Relaxed structures: Ti2AlO

Superlattices of Ti2AlO and Ti2GaO were built with (0001) interfaces. Each has n planes of Al and then n of Ga, and n was varied. Indices refer to the conventional cell of the ordered crystal (P63/mmc). Each stands free: its atoms and lattice relaxed, so the two kinds of layer share one in-plane lattice. The two pure crystals are given unstrained, in the same structure.

Ti2AlO (P63/mmc), relaxed in PBEsol (our DFT code):
{"group": "P6_3/mmc", "cell": {"a": 2.903, "c": 13.853}, "sites": [["Al", "2c", "1/3", "2/3", 0.25], ["O", "2a", 0, 0, 0], ["Ti", "4f", "1/3", "2/3", 0.5915]]}

Ti2AlO (P63/mmc), relaxed in BEEF-vdW (VASP):
{"group": "P6_3/mmc", "cell": {"a": 2.916, "c": 14.191}, "sites": [["Al", "2c", "1/3", "2/3", 0.25], ["O", "2a", 0, 0, 0], ["Ti", "4f", "1/3", "2/3", 0.5943]]}

Ti2AlO (P63/mmc), relaxed in r2SCAN+D3(BJ) (our DFT code):
{"group": "P6_3/mmc", "cell": {"a": 2.877, "c": 14.063}, "sites": [["Al", "2c", "1/3", "2/3", 0.25], ["O", "2a", 0, 0, 0], ["Ti", "4f", "1/3", "2/3", 0.5939]]}

Ti2AlO (P63/mmc), relaxed in HSE06 (our DFT code):
{"group": "P6_3/mmc", "cell": {"a": 2.88, "c": 14.08}, "sites": [["Al", "2c", "1/3", "2/3", 0.25], ["O", "2a", 0, 0, 0], ["Ti", "4f", "1/3", "2/3", 0.5938]]}

Ti4AlGaO2 (P-6m2), 1 + 1 superlattice, relaxed in PBEsol (our DFT code):
{"group": "P-6m2", "cell": {"a": 2.909, "c": 13.727}, "sites": [["Al", "1d", "1/3", "2/3", 0.5], ["Ga", "1a", 0, 0, 0], ["O", "2i", "2/3", "1/3", 0.2481], ["Ti", "2g", 0, 0, 0.3402], ["Ti", "2h", "1/3", "2/3", 0.1561]]}

Ti4AlGaO2 (P-6m2), 1 + 1 superlattice, relaxed in BEEF-vdW (VASP):
{"group": "P-6m2", "cell": {"a": 2.925, "c": 14.102}, "sites": [["Al", "1d", "1/3", "2/3", 0.5], ["Ga", "1a", 0, 0, 0], ["O", "2i", "2/3", "1/3", 0.2489], ["Ti", "2g", 0, 0, 0.3435], ["Ti", "2h", "1/3", "2/3", 0.1545]]}

Ti4AlGaO2 (P-6m2), 1 + 1 superlattice, relaxed in r2SCAN+D3(BJ) (our DFT code):
{"group": "P-6m2", "cell": {"a": 2.881, "c": 13.958}, "sites": [["Al", "1d", "1/3", "2/3", 0.5], ["Ga", "1a", 0, 0, 0], ["O", "2i", "2/3", "1/3", 0.2484], ["Ti", "2g", 0, 0, 0.3429], ["Ti", "2h", "1/3", "2/3", 0.1541]]}

Ti4AlGaO2 (P-6m2), 1 + 1 superlattice, relaxed in HSE06 (our DFT code):
{"group": "P-6m2", "cell": {"a": 2.883, "c": 14.011}, "sites": [["Al", "1d", "1/3", "2/3", 0.5], ["Ga", "1a", 0, 0, 0], ["O", "2i", "2/3", "1/3", 0.249], ["Ti", "2g", 0, 0, 0.343], ["Ti", "2h", "1/3", "2/3", 0.1549]]}

Ti4AlGaO2 (P-3m1), 2 + 2 superlattice, relaxed in PBEsol (our DFT code):
{"group": "P-3m1", "cell": {"a": 2.908, "c": 27.46}, "sites": [["Al", "2d", "1/3", "2/3", 0.3741], ["Ga", "2d", "1/3", "2/3", 0.8759], ["O", "1a", 0, 0, 0], ["O", "1b", 0, 0, 0.5], ["O", "2c", 0, 0, 0.2481], ["Ti", "2d", "1/3", "2/3", 0.046], ["Ti", "2d", "1/3", "2/3", 0.2021], ["Ti", "2d", "1/3", "2/3", 0.546], ["Ti", "2d", "1/3", "2/3", 0.7058]]}

Ti4AlGaO2 (P-3m1), 2 + 2 superlattice, relaxed in BEEF-vdW (VASP):
{"group": "P-3m1", "cell": {"a": 2.925, "c": 28.193}, "sites": [["Al", "2d", "1/3", "2/3", 0.3745], ["Ga", "2d", "1/3", "2/3", 0.8755], ["O", "1a", 0, 0, 0], ["O", "1b", 0, 0, 0.5], ["O", "2c", 0, 0, 0.249], ["Ti", "2d", "1/3", "2/3", 0.0472], ["Ti", "2d", "1/3", "2/3", 0.2017], ["Ti", "2d", "1/3", "2/3", 0.5473], ["Ti", "2d", "1/3", "2/3", 0.7037]]}

Ti4AlGaO2 (P-3m1), 2 + 2 superlattice, relaxed in r2SCAN+D3(BJ) (our DFT code):
{"group": "P-3m1", "cell": {"a": 2.882, "c": 27.901}, "sites": [["Al", "2d", "1/3", "2/3", 0.3742], ["Ga", "2d", "1/3", "2/3", 0.8758], ["O", "1a", 0, 0, 0], ["O", "1b", 0, 0, 0.5], ["O", "2c", 0, 0, 0.2484], ["Ti", "2d", "1/3", "2/3", 0.0472], ["Ti", "2d", "1/3", "2/3", 0.2012], ["Ti", "2d", "1/3", "2/3", 0.5473], ["Ti", "2d", "1/3", "2/3", 0.7044]]}

Ti4AlGaO2 (P-3m1), 2 + 2 superlattice, relaxed in HSE06 (our DFT code):
{"group": "P-3m1", "cell": {"a": 2.884, "c": 28.016}, "sites": [["Al", "2d", "1/3", "2/3", 0.3745], ["Ga", "2d", "1/3", "2/3", 0.8755], ["O", "1a", 0, 0, 0], ["O", "1b", 0, 0, 0.5], ["O", "2c", 0, 0, 0.249], ["Ti", "2d", "1/3", "2/3", 0.0469], ["Ti", "2d", "1/3", "2/3", 0.202], ["Ti", "2d", "1/3", "2/3", 0.5471], ["Ti", "2d", "1/3", "2/3", 0.7039]]}

Ti2GaO (P63/mmc), relaxed in PBEsol (our DFT code):
{"group": "P6_3/mmc", "cell": {"a": 2.914, "c": 13.601}, "sites": [["Ga", "2c", "1/3", "2/3", 0.25], ["O", "2a", 0, 0, 0], ["Ti", "4f", "1/3", "2/3", 0.5926]]}

Ti2GaO (P63/mmc), relaxed in BEEF-vdW (VASP):
{"group": "P6_3/mmc", "cell": {"a": 2.934, "c": 14.006}, "sites": [["Ga", "2c", "1/3", "2/3", 0.25], ["O", "2a", 0, 0, 0], ["Ti", "4f", "1/3", "2/3", 0.5947]]}

Ti2GaO (P63/mmc), relaxed in r2SCAN+D3(BJ) (our DFT code):
{"group": "P6_3/mmc", "cell": {"a": 2.887, "c": 13.846}, "sites": [["Ga", "2c", "1/3", "2/3", 0.25], ["O", "2a", 0, 0, 0], ["Ti", "4f", "1/3", "2/3", 0.5949]]}

Ti2GaO (P63/mmc), relaxed in HSE06 (our DFT code):
{"group": "P6_3/mmc", "cell": {"a": 2.887, "c": 13.94}, "sites": [["Ga", "2c", "1/3", "2/3", 0.25], ["O", "2a", 0, 0, 0], ["Ti", "4f", "1/3", "2/3", 0.5943]]}
